Relaxed structures: Sr2AlNbO6

In Sr2AlNbO6, a fraction x of the Sr atoms was replaced by Pb. Every composition used one cell of 10 atoms with 2 of these sites, and the atoms and the lattice relaxed.

Sr2AlNbO6 (Fm-3m), relaxed in LAK (VASP):
{"group": "Fm-3m", "cell": {"a": 7.869}, "sites": [["Al", "4a", 0, 0, 0], ["Nb", "4b", 0, 0, 0.5], ["O", "24e", 0, 0, 0.2439], ["Sr", "8c", 0.25, 0.25, 0.25]]}

SrPbAlNbO6 (F-43m), relaxed in LDA (GPAW):
{"group": "F-43m", "cell": {"a": 7.72}, "sites": [["Al", "4a", 0, 0, 0], ["Nb", "4b", 0, 0, 0.5], ["O", "24f", 0, 0, 0.2461], ["Pb", "4d", 0.25, 0.25, 0.75], ["Sr", "4c", 0.25, 0.25, 0.25]]}

SrPbAlNbO6 (F-43m), relaxed in OFR2 (VASP):
{"group": "F-43m", "cell": {"a": 7.801}, "sites": [["Al", "4a", 0, 0, 0], ["Nb", "4b", 0, 0, 0.5], ["O", "24f", 0, 0, 0.2456], ["Pb", "4d", 0.25, 0.25, 0.75], ["Sr", "4c", 0.25, 0.25, 0.25]]}

SrPbAlNbO6 (F-43m), relaxed in LAK (VASP):
{"group": "F-43m", "cell": {"a": 7.899}, "sites": [["Al", "4a", 0, 0, 0], ["Nb", "4b", 0, 0, 0.5], ["O", "24f", 0, 0, 0.244], ["Pb", "4d", 0.25, 0.25, 0.75], ["Sr", "4c", 0.25, 0.25, 0.25]]}

Pb2AlNbO6 (Fm-3m), relaxed in OFR2 (VASP):
{"group": "Fm-3m", "cell": {"a": 7.826}, "sites": [["Al", "4a", 0, 0, 0], ["Nb", "4b", 0, 0, 0.5], ["O", "24e", 0, 0, 0.2457], ["Pb", "8c", 0.25, 0.25, 0.25]]}

Pb2AlNbO6 (Fm-3m), relaxed in LAK (VASP):
{"group": "Fm-3m", "cell": {"a": 7.926}, "sites": [["Al", "4a", 0, 0, 0], ["Nb", "4b", 0, 0, 0.5], ["O", "24e", 0, 0, 0.2442], ["Pb", "8c", 0.25, 0.25, 0.25]]}
